Relaxed crystal structures

Hf2Zr6N (P-3m1), relaxed in r2SCAN:
{"group": "P-3m1", "cell": {"a": 3.224, "c": 20.757}, "sites": [["N", "1a", 0, 0, 0], ["Hf", "2d", "1/3", "2/3", 0.0621], ["Zr", "2d", "1/3", "2/3", 0.8126], ["Zr", "2d", "1/3", "2/3", 0.3139], ["Zr", "2d", "1/3", "2/3", 0.5627]]}

Zr3AlN (Pm-3m), relaxed in r2SCAN:
{"group": "Pm-3m", "cell": {"a": 4.455}, "sites": [["Al", "1a", 0, 0, 0], ["N", "1b", 0.5, 0.5, 0.5], ["Zr", "3c", 0, 0.5, 0.5]]}

Zr6Pd2Au (I4/mmm), relaxed in r2SCAN:
{"group": "I4/mmm", "cell": {"a": 3.323, "c": 33.249}, "sites": [["Au", "2a", 0, 0, 0], ["Zr", "4e", 0, 0, 0.1173], ["Zr", "4e", 0, 0, 0.2195], ["Pd", "4e", 0, 0, 0.3319], ["Zr", "4e", 0, 0, 0.4446]]}

Zr6Pd2Ag (I4/mmm), relaxed in r2SCAN:
{"group": "I4/mmm", "cell": {"a": 3.315, "c": 33.502}, "sites": [["Ag", "2a", 0, 0, 0], ["Zr", "4e", 0, 0, 0.1179], ["Zr", "4e", 0, 0, 0.2196], ["Pd", "4e", 0, 0, 0.3314], ["Zr", "4e", 0, 0, 0.4433]]}

Zr6Pd2Hg (I4/mmm), relaxed in r2SCAN:
{"group": "I4/mmm", "cell": {"a": 3.333, "c": 33.702}, "sites": [["Hg", "2a", 0, 0, 0], ["Zr", "4e", 0, 0, 0.1193], ["Zr", "4e", 0, 0, 0.2201], ["Pd", "4e", 0, 0, 0.3307], ["Zr", "4e", 0, 0, 0.4417]]}

Zr6Pd2Zn (I4/mmm), relaxed in r2SCAN:
{"group": "I4/mmm", "cell": {"a": 3.325, "c": 32.696}, "sites": [["Zn", "2a", 0, 0, 0], ["Zr", "4e", 0, 0, 0.1148], ["Zr", "4e", 0, 0, 0.219], ["Pd", "4e", 0, 0, 0.3329], ["Zr", "4e", 0, 0, 0.4478]]}

Zr6AgAu2 (Fmmm), relaxed in r2SCAN:
{"group": "Fmmm", "cell": {"a": 4.644, "b": 13.933, "c": 11.788}, "sites": [["Ag", "4a", 0, 0, 0], ["Au", "8h", 0, 0.3358, 0], ["Zr", "8i", 0, 0, 0.338], ["Zr", "16m", 0, 0.3326, 0.3401]]}

Zr6AgAu2 (Fmmm), relaxed in PBEsol:
{"group": "Fmmm", "cell": {"a": 4.585, "b": 13.755, "c": 11.703}, "sites": [["Ag", "4a", 0, 0, 0], ["Au", "8h", 0, 0.3356, 0], ["Zr", "8i", 0, 0, 0.338], ["Zr", "16m", 0, 0.3326, 0.34]]}

Zr6CuAu2 (Fmmm), relaxed in r2SCAN:
{"group": "Fmmm", "cell": {"a": 4.617, "b": 13.852, "c": 11.607}, "sites": [["Cu", "4a", 0, 0, 0], ["Au", "8h", 0, 0.3347, 0], ["Zr", "8i", 0, 0, 0.3425], ["Zr", "16m", 0, 0.3351, 0.3413]]}

Zr6CuAu2 (Fmmm), relaxed in PBEsol:
{"group": "Fmmm", "cell": {"a": 4.57, "b": 13.698, "c": 11.484}, "sites": [["Cu", "4a", 0, 0, 0], ["Au", "8h", 0, 0.3333, 0], ["Zr", "8i", 0, 0, 0.3431], ["Zr", "16m", 0, 0.3355, 0.3411]]}

Zr6CuAu2 (I4/mmm), relaxed in r2SCAN:
{"group": "I4/mmm", "cell": {"a": 3.266, "c": 34.651}, "sites": [["Cu", "2a", 0, 0, 0], ["Zr", "4e", 0, 0, 0.11], ["Zr", "4e", 0, 0, 0.2193], ["Au", "4e", 0, 0, 0.335], ["Zr", "4e", 0, 0, 0.4513]]}

Zr6CuAu2 (P-62m), relaxed in r2SCAN:
{"group": "P-62m", "cell": {"a": 7.907, "c": 3.41}, "sites": [["Zr", "3f", 0.4024, 0, 0], ["Zr", "3g", 0.7445, 0, 0.5], ["Cu", "1a", 0, 0, 0], ["Au", "2d", "1/3", "2/3", 0.5]]}
